Relaxed surfaces of Ru7IrO16 (Immm)

Miller indices refer to the conventional cell with roughly a = 6.4 Å, b = 6.4 Å, c = 12.6 Å. A slab's termination, or an adsorbate's site, needn't be the most stable one. Unless it was free, the lattice is the bulk crystal's, which may come from another functional.

A (010) slab with CO added as an adsorbate (CIr3O49Ru21), relaxed in RPBE with the first 44 atoms held:
74
Lattice="6.4456 0 0 0 12.5748 0 0 0 23.3764" pbc="T T F"
O 0 4.706 5.97
O 0 7.869 5.97
O 0 1.577 6.055
O 0 10.998 6.055
Ru 0 0 7.132
O 2.005 0 7.149
O 4.44 0 7.149
Ru 0 3.167 7.113
Ru 0 9.408 7.113
O 1.999 3.146 7.153
O 4.447 3.146 7.153
Ir 0 6.287 7.169
O 1.989 6.287 7.181
O 4.456 6.287 7.181
O 1.999 9.429 7.153
O 4.447 9.429 7.153
Ru 3.223 1.571 7.298
Ru 3.223 4.709 7.313
Ru 3.223 7.866 7.313
Ru 3.223 11.004 7.298
O 0 1.56 8.474
O 0 4.686 8.461
O 0 7.889 8.461
O 0 11.014 8.474
O 3.223 1.581 9.198
O 3.223 4.714 9.2
O 3.223 7.861 9.2
O 3.223 10.994 9.198
O 1.238 0 10.438
Ir 3.223 0 10.438
O 5.208 0 10.438
Ru 0 1.576 10.438
O 1.246 3.142 10.438
O 5.2 3.142 10.438
Ru 3.223 3.151 10.438
Ru 0 4.715 10.438
O 1.247 6.287 10.438
Ru 3.223 6.287 10.438
O 5.199 6.287 10.438
Ru 0 7.859 10.438
O 1.246 9.433 10.438
Ru 3.223 9.424 10.438
O 5.2 9.433 10.438
Ru 0 10.999 10.438
O 3.223 1.583 11.666
O 3.223 4.713 11.677
O 3.223 7.857 11.664
O 3.223 10.997 11.686
O 0 1.569 12.4
O 0 4.686 12.413
O 0 7.881 12.408
O 0 11.013 12.397
Ru 3.223 7.865 13.543
Ru 3.223 1.569 13.556
Ru 3.223 4.707 13.563
Ru 0 0.011 13.734
O 1.987 0.036 13.734
O 4.459 0.036 13.734
O 2.001 3.144 13.717
O 4.445 3.144 13.717
Ir 0 6.288 13.705
O 1.99 6.288 13.689
O 4.455 6.288 13.689
O 1.983 9.391 13.733
O 4.463 9.391 13.733
Ru 0 3.162 13.763
Ru 0 9.395 13.754
Ru 3.223 11.003 13.803
O 0 1.582 14.833
O 0 10.997 14.8
O 0 4.706 14.893
O 0 7.862 14.911
C 3.223 10.997 15.698
O 3.223 10.997 16.854

A (010) slab with OH added as an adsorbate (HIr3O49Ru21), relaxed in RPBE with the first 44 atoms held:
74
Lattice="6.4456 0 0 0 12.5748 0 0 0 23.3764" pbc="T T F"
O 0 4.706 5.97
O 0 7.869 5.97
O 0 1.577 6.055
O 0 10.998 6.055
Ru 0 0 7.132
O 2.005 0 7.149
O 4.44 0 7.149
Ru 0 3.167 7.113
Ru 0 9.408 7.113
O 1.999 3.146 7.153
O 4.447 3.146 7.153
Ir 0 6.287 7.169
O 1.989 6.287 7.181
O 4.456 6.287 7.181
O 1.999 9.429 7.153
O 4.447 9.429 7.153
Ru 3.223 1.571 7.298
Ru 3.223 4.709 7.313
Ru 3.223 7.866 7.313
Ru 3.223 11.004 7.298
O 0 1.56 8.474
O 0 4.686 8.461
O 0 7.889 8.461
O 0 11.014 8.474
O 3.223 1.581 9.198
O 3.223 4.714 9.2
O 3.223 7.861 9.2
O 3.223 10.994 9.198
O 1.238 0 10.438
Ir 3.223 0 10.438
O 5.208 0 10.438
Ru 0 1.576 10.438
O 1.246 3.142 10.438
O 5.2 3.142 10.438
Ru 3.223 3.151 10.438
Ru 0 4.715 10.438
O 1.247 6.287 10.438
Ru 3.223 6.287 10.438
O 5.199 6.287 10.438
Ru 0 7.859 10.438
O 1.246 9.433 10.438
Ru 3.223 9.424 10.438
O 5.2 9.433 10.438
Ru 0 10.999 10.438
O 3.221 1.577 11.713
O 3.221 4.711 11.663
O 3.222 7.861 11.679
O 3.222 10.992 11.666
O 0.001 1.565 12.389
O 0.003 4.686 12.411
O 0.002 7.888 12.415
O 0.001 11.01 12.397
Ru 3.224 4.712 13.544
Ru 3.224 7.867 13.564
Ru 3.224 11.005 13.558
Ru 3.225 1.565 13.719
Ru 0.001 3.166 13.748
O 2 3.16 13.712
O 4.447 3.161 13.709
Ir 0.001 6.284 13.707
O 1.99 6.284 13.694
O 4.458 6.286 13.691
O 2.002 9.431 13.725
O 4.446 9.433 13.721
Ru 0.002 12.57 13.722
O 1.998 12.555 13.69
O 4.45 12.556 13.68
Ru 0.002 9.411 13.768
O 0.001 1.575 14.782
O 0.002 10.999 14.82
O 6.443 4.701 14.907
O 6.445 7.869 14.899
O 3.238 1.461 15.642
H 3.268 2.338 16.068

A (010) slab with H2O added as an adsorbate (H2Ir3O49Ru21, net moment 4.9 μB), relaxed in r2SCAN with the first 44 atoms held:
75
Lattice="6.3508 0 0 0 12.4801 0 0 0 23.2586" pbc="T T F"
O 0 1.544 5.96
O 0 4.64 6.025
O 0 7.84 6.025
O 0 10.936 5.96
Ru 0 0 7.095
O 1.963 0 7.112
O 4.388 0 7.112
Ru 0 3.096 7.088
O 1.972 3.111 7.12
O 4.379 3.111 7.12
Ru 0 9.384 7.088
O 1.972 9.369 7.12
O 4.379 9.369 7.12
Ir 0 6.24 7.188
O 1.958 6.24 7.17
O 4.393 6.24 7.17
Ru 3.175 1.553 7.289
Ru 3.175 4.672 7.298
Ru 3.175 7.808 7.298
Ru 3.175 10.927 7.289
O 0 1.549 8.434
O 0 4.652 8.428
O 0 7.828 8.428
O 0 10.931 8.434
O 3.175 1.566 9.149
O 3.175 10.914 9.149
O 3.175 4.677 9.152
O 3.175 7.803 9.152
O 1.226 0 10.379
Ir 3.175 0 10.379
O 5.125 0 10.379
Ru 0 1.559 10.379
O 1.234 3.113 10.379
Ru 3.175 3.127 10.379
O 5.117 3.113 10.379
Ru 0 4.677 10.379
O 1.231 6.24 10.379
Ru 3.175 6.24 10.379
O 5.12 6.24 10.379
Ru 0 7.803 10.379
O 1.234 9.367 10.379
Ru 3.175 9.353 10.379
O 5.117 9.367 10.379
Ru 0 10.921 10.379
O 3.199 1.562 11.623
O 3.182 4.679 11.598
O 3.176 7.803 11.609
O 3.184 10.913 11.599
O 6.325 1.545 12.327
O 6.325 4.656 12.332
O 6.339 7.83 12.334
O 6.322 10.93 12.326
Ru 3.165 4.673 13.449
Ru 3.143 1.557 13.519
Ru 3.17 7.805 13.461
Ru 3.166 10.921 13.454
O 1.945 3.133 13.561
O 1.951 6.239 13.58
O 4.385 6.238 13.604
Ir 6.344 6.243 13.575
O 1.964 9.366 13.628
O 1.94 12.456 13.575
Ru 6.337 12.468 13.65
O 4.363 3.113 13.652
Ru 6.334 3.106 13.656
O 4.372 9.367 13.656
Ru 6.344 9.379 13.674
O 4.37 12.477 13.691
O 0.006 4.64 14.731
O 0.005 7.84 14.743
O 0.07 1.545 14.821
O 0.009 10.934 14.804
H 1.722 1.583 15.591
O 2.713 1.634 15.637
H 3.014 0.852 16.114

A (010) slab with NH3 added as an adsorbate (H3Ir3NO48Ru21, net moment 4.8 μB), relaxed in r2SCAN with the first 44 atoms held:
76
Lattice="6.3508 0 0 0 12.4801 0 0 0 23.2586" pbc="T T F"
O 0 1.544 5.96
O 0 4.64 6.025
O 0 7.84 6.025
O 0 10.936 5.96
Ru 0 0 7.095
O 1.963 0 7.112
O 4.388 0 7.112
Ru 0 3.096 7.088
O 1.972 3.111 7.12
O 4.379 3.111 7.12
Ru 0 9.384 7.088
O 1.972 9.369 7.12
O 4.379 9.369 7.12
Ir 0 6.24 7.188
O 1.958 6.24 7.17
O 4.393 6.24 7.17
Ru 3.175 1.553 7.289
Ru 3.175 4.672 7.298
Ru 3.175 7.808 7.298
Ru 3.175 10.927 7.289
O 0 1.549 8.434
O 0 4.652 8.428
O 0 7.828 8.428
O 0 10.931 8.434
O 3.175 1.566 9.149
O 3.175 10.914 9.149
O 3.175 4.677 9.152
O 3.175 7.803 9.152
O 1.226 0 10.379
Ir 3.175 0 10.379
O 5.125 0 10.379
Ru 0 1.559 10.379
O 1.234 3.113 10.379
Ru 3.175 3.127 10.379
O 5.117 3.113 10.379
Ru 0 4.677 10.379
O 1.231 6.24 10.379
Ru 3.175 6.24 10.379
O 5.12 6.24 10.379
Ru 0 7.803 10.379
O 1.234 9.367 10.379
Ru 3.175 9.353 10.379
O 5.117 9.367 10.379
Ru 0 10.921 10.379
O 3.182 1.564 11.619
O 3.177 4.676 11.595
O 3.176 7.803 11.609
O 3.178 10.913 11.598
O 6.344 1.548 12.329
O 6.343 4.654 12.335
O 6.346 7.829 12.336
O 6.342 10.93 12.327
Ru 3.171 4.678 13.444
Ru 3.167 1.553 13.541
Ru 3.172 7.807 13.461
Ru 3.171 10.921 13.453
O 1.962 3.129 13.618
O 4.376 3.124 13.643
O 1.954 6.24 13.589
O 4.389 6.24 13.598
Ir 6.347 6.242 13.577
O 1.967 9.368 13.639
O 4.375 9.368 13.648
O 1.953 12.461 13.623
Ru 6.346 3.104 13.663
Ru 6.347 9.381 13.675
O 4.385 12.467 13.65
Ru 6.346 12.471 13.655
O 6.35 4.64 14.744
O 0 7.841 14.745
O 0.012 1.544 14.817
O 6.35 10.934 14.809
N 3.03 1.557 15.674
H 2.033 1.544 15.888
H 3.479 0.743 16.081
H 3.456 2.385 16.076
